Relaxed structures: Cmcm InI(001) on R-3c Al2O3(01-12)

3 cells of InI(001) on 4 of Al2O3(01-12), with [1-10] along [20-2-1]; the film is strained by +4.9% and +0.7% in the plane and −3.5% along its normal. The learned potential PET-MAD placed the film on the substrate, for up to three pairs of terminations. DFT then relaxed up to 6 Å on each side of the interface, with the rest of the substrate held and the rest of the film rigid, and the same atoms of each slab alone.

The interface (80 Al, 30 I, 30 In and 120 O atoms), relaxed in r2SCAN+rVV10:
260
Lattice="4.7491 5.1145 0 -9.4981 10.229 0 0 0 51.84" pbc="T T F"
O -0.766 3.575 6.545
O -1.608 6.132 6.543
O 3.141 6.132 6.543
O -5.515 8.689 6.545
O -0.766 8.689 6.545
O -6.357 11.246 6.543
O -1.608 11.246 6.543
O -5.515 13.804 6.545
Al -2.239 2.68 6.952
Al -0.135 5.237 6.952
Al 4.614 5.237 6.952
Al -6.988 7.795 6.952
Al -2.239 7.795 6.952
Al -4.884 10.352 6.952
Al -0.135 10.352 6.952
Al -6.988 12.909 6.952
O 0.93 1.597 7.458
O -3.304 4.154 7.458
O 1.445 4.154 7.458
O -3.819 6.712 7.458
O 0.93 6.712 7.458
O -8.053 9.268 7.458
O -3.304 9.268 7.458
O -3.819 11.826 7.458
Al 0.019 3.032 8.234
Al -2.392 5.589 8.233
Al 2.357 5.589 8.233
Al -4.731 8.146 8.234
Al 0.019 8.146 8.234
Al -7.141 10.703 8.233
Al -2.392 10.703 8.233
Al -4.731 13.261 8.234
O -1.639 2.291 8.682
O -0.735 4.849 8.683
O 4.014 4.849 8.683
O -6.388 7.406 8.682
O -1.639 7.406 8.682
O -5.484 9.964 8.683
O -0.735 9.964 8.683
O -6.388 12.521 8.682
O 0.736 3.118 9.96
O -3.111 5.676 9.959
O 1.638 5.676 9.959
O -4.013 8.232 9.96
O 0.736 8.232 9.96
O -7.86 10.791 9.959
O -3.111 10.791 9.959
O -4.013 13.347 9.96
Al -0.001 4.905 10.346
Al -2.373 7.463 10.345
Al 2.376 7.463 10.345
Al -4.75 10.02 10.346
Al -0.001 10.02 10.346
Al -7.122 12.577 10.345
Al -2.373 12.577 10.345
Al -4.75 15.134 10.346
O -0.92 1.233 11.053
O -1.454 3.791 11.053
O 3.295 3.791 11.053
O -5.669 6.348 11.053
O -0.92 6.348 11.053
O -6.203 8.905 11.053
O -1.454 8.905 11.053
O -5.669 11.462 11.053
Al 0 2.676 11.761
Al -2.374 5.233 11.761
Al 2.375 5.233 11.761
Al -4.749 7.79 11.761
Al 0 7.79 11.761
Al -7.124 10.348 11.761
Al -2.374 10.348 11.761
Al -4.749 12.905 11.761
O 1.647 1.909 12.116
O -4.022 4.466 12.116
O 0.727 4.466 12.116
O -3.102 7.023 12.116
O 1.647 7.023 12.116
O -8.771 9.58 12.116
O -4.022 9.58 12.116
O -3.102 12.138 12.116
O -0.727 2.763 13.462
O -1.647 5.32 13.462
O 3.102 5.32 13.462
O -5.476 7.878 13.462
O -0.727 7.878 13.462
O -6.396 10.435 13.462
O -1.647 10.435 13.462
O -5.476 12.992 13.462
Al 0 4.553 13.817
Al -2.374 7.11 13.817
Al 2.375 7.11 13.817
Al -4.749 9.668 13.817
Al 0 9.668 13.817
Al -7.124 12.225 13.817
Al -2.374 12.225 13.817
Al -4.749 14.782 13.817
O 1.454 3.438 14.525
O -3.829 5.995 14.525
O 0.92 5.995 14.525
O -3.295 8.553 14.525
O 1.454 8.553 14.525
O -8.578 11.11 14.525
O -3.829 11.11 14.525
O -3.295 13.667 14.525
Al 0 2.323 15.233
Al -2.375 4.881 15.233
Al 2.375 4.881 15.233
Al -4.749 7.438 15.233
Al 0 7.438 15.233
Al -7.124 9.995 15.233
Al -2.374 9.995 15.233
Al -4.749 12.552 15.233
O -0.727 4.114 15.588
O -1.647 6.671 15.588
O 3.102 6.671 15.588
O -5.476 9.228 15.588
O -0.727 9.228 15.588
O -6.396 11.785 15.588
O -1.647 11.785 15.588
O -5.476 14.343 15.588
O 0.727 2.411 16.933
O -3.102 4.968 16.933
O 1.647 4.968 16.933
O -4.022 7.525 16.933
O 0.727 7.525 16.933
O -7.851 10.082 16.933
O -3.102 10.082 16.933
O -4.022 12.64 16.933
Al 0 4.201 17.289
Al -2.374 6.758 17.289
Al 2.375 6.758 17.289
Al -4.749 9.315 17.289
Al 0 9.315 17.289
Al -7.124 11.873 17.289
Al -2.374 11.873 17.289
Al -4.749 14.43 17.289
O -1.453 3.086 17.977
O -0.917 5.643 17.984
O 3.83 5.641 17.977
O -6.205 8.2 17.994
O -1.457 8.202 17.988
O -5.672 10.754 17.986
O -0.921 10.758 17.986
O -6.2 13.312 17.981
Al -0.003 1.971 18.684
Al -2.378 4.525 18.693
Al 2.375 4.526 18.688
Al -4.743 7.079 18.706
Al -0.001 7.086 18.705
Al -7.12 9.64 18.707
Al -2.376 9.639 18.701
Al -4.747 12.194 18.688
O 0.737 3.754 19.079
O -3.1 6.315 19.08
O 1.648 6.318 19.075
O -4.026 8.879 19.088
O 0.733 8.872 19.085
O -7.862 11.428 19.079
O -3.106 11.428 19.087
O -4.013 13.985 19.086
O -0.732 2.026 20.349
O 3.12 4.577 20.346
O -5.489 12.234 20.35
O -1.648 4.572 20.355
O -5.471 7.13 20.38
O -0.712 7.148 20.38
O -6.414 9.725 20.407
O -1.635 9.714 20.378
Al 0.003 3.855 20.79
Al -2.36 6.391 20.8
Al 2.35 6.413 20.794
Al -4.769 8.941 20.813
Al 0.024 8.936 20.822
Al -7.145 11.496 20.786
Al -2.356 11.517 20.794
Al -4.729 14.091 20.795
O 0.942 5.272 21.524
O -3.298 7.839 21.525
O 1.455 2.707 21.573
O -3.824 5.274 21.571
O 1.451 7.837 21.584
O -8.554 10.407 21.584
O -3.806 10.388 21.582
O -3.31 12.936 21.554
Al -4.831 11.875 22.031
Al -0.133 1.649 22.073
Al -2.259 4.21 22.12
Al 2.483 4.221 22.072
Al -2.261 9.266 22.072
Al -0.1 6.744 22.201
Al -4.797 6.77 22.179
Al -7.039 9.297 22.226
O -0.752 3.312 22.488
O -1.614 5.869 22.462
O 3.153 5.868 22.469
O -5.522 8.431 22.468
O -0.768 8.433 22.52
O -5.541 13.521 22.473
O -6.315 11.014 22.582
O -1.597 10.977 22.55
In -6.928 12.138 24.574
I -8.162 9.146 24.844
I 0.82 5.808 24.861
I -3.741 7.272 24.888
In -2.059 11 24.881
In -2.579 3.522 25.055
I -0.431 2.278 27.006
In 3.107 4.405 27.045
In -1.573 6.062 27.078
I -5.062 10.887 27.124
I -0.304 9.011 27.18
In -6.151 7.932 27.273
In -2.484 3.675 29.399
I 1.068 5.794 29.395
I -3.681 7.499 29.395
I -8.43 9.204 29.395
In -2.484 10.495 29.399
In -7.233 12.199 29.399
I -0.331 2.296 31.668
In 3.22 4.414 31.672
In -1.529 6.119 31.672
In -6.279 7.824 31.672
I -0.331 9.115 31.668
I -5.08 10.82 31.668
In -2.484 3.675 33.942
I 1.068 5.794 33.938
I -3.681 7.499 33.938
I -8.43 9.204 33.938
In -2.484 10.495 33.942
In -7.233 12.199 33.942
I -0.331 2.296 36.212
In 3.22 4.414 36.215
In -1.529 6.119 36.215
In -6.279 7.824 36.215
I -0.331 9.115 36.212
I -5.08 10.82 36.212
In -2.484 3.675 38.486
I 1.068 5.794 38.482
I -3.681 7.499 38.482
I -8.43 9.204 38.482
In -2.484 10.495 38.486
In -7.233 12.199 38.486
I -0.331 2.296 40.755
In 3.22 4.414 40.759
In -1.529 6.119 40.759
In -6.279 7.824 40.759
I -0.331 9.115 40.755
I -5.08 10.82 40.755
I 1.099 5.864 43.067
I -3.65 7.569 43.067
I -8.399 9.274 43.067
In -2.498 3.769 43.155
In -2.498 10.588 43.155
In -7.247 12.293 43.155
I -0.241 2.502 45.328
In 3.363 4.675 45.271
In -1.386 6.38 45.271
In -6.135 8.085 45.271
I -0.241 9.322 45.328
I -4.99 11.026 45.328

The strained slab of Cmcm InI(001) alone (30 I and 30 In atoms), relaxed in r2SCAN+rVV10:
60
Lattice="4.7491 5.1145 0 -9.4981 10.229 0 0 0 33.6" pbc="T T F"
I 1.04 5.681 6.556
I -3.711 7.387 6.551
I -3.712 14.201 6.555
In -2.574 3.471 6.708
In -2.577 10.284 6.707
In -7.326 11.989 6.704
In 3.309 4.323 8.707
In -1.434 6.029 8.709
In -6.192 7.731 8.704
I -0.32 2.237 8.818
I -0.331 9.057 8.811
I -5.069 10.759 8.809
In -2.458 3.696 11.138
I 1.094 5.815 11.134
I -3.655 7.52 11.134
I -8.404 9.224 11.134
In -2.458 10.515 11.138
In -7.207 12.22 11.138
I -0.306 2.317 13.407
In 3.245 4.435 13.411
In -1.504 6.14 13.411
In -6.253 7.845 13.411
I -0.306 9.136 13.407
I -5.055 10.841 13.407
In -2.458 3.696 15.682
I 1.094 5.815 15.678
I -3.655 7.52 15.678
I -8.404 9.224 15.678
In -2.458 10.515 15.682
In -7.207 12.22 15.682
I -0.306 2.317 17.951
In 3.245 4.435 17.954
In -1.504 6.14 17.954
In -6.253 7.845 17.954
I -0.306 9.136 17.951
I -5.055 10.841 17.951
In -2.458 3.696 20.225
I 1.094 5.815 20.221
I -3.655 7.52 20.221
I -8.404 9.224 20.221
In -2.458 10.515 20.225
In -7.207 12.22 20.225
I -0.306 2.317 22.494
In 3.245 4.435 22.498
In -1.504 6.14 22.498
In -6.253 7.845 22.498
I -0.306 9.136 22.494
I -5.055 10.841 22.494
I 1.124 5.885 24.806
I -3.625 7.59 24.806
I -8.374 9.295 24.806
In -2.473 3.789 24.894
In -2.473 10.609 24.894
In -7.222 12.313 24.894
In 3.389 4.696 27.01
In -1.361 6.401 27.01
In -6.11 8.105 27.01
I -0.216 2.523 27.067
I -0.216 9.342 27.067
I -4.965 11.047 27.067
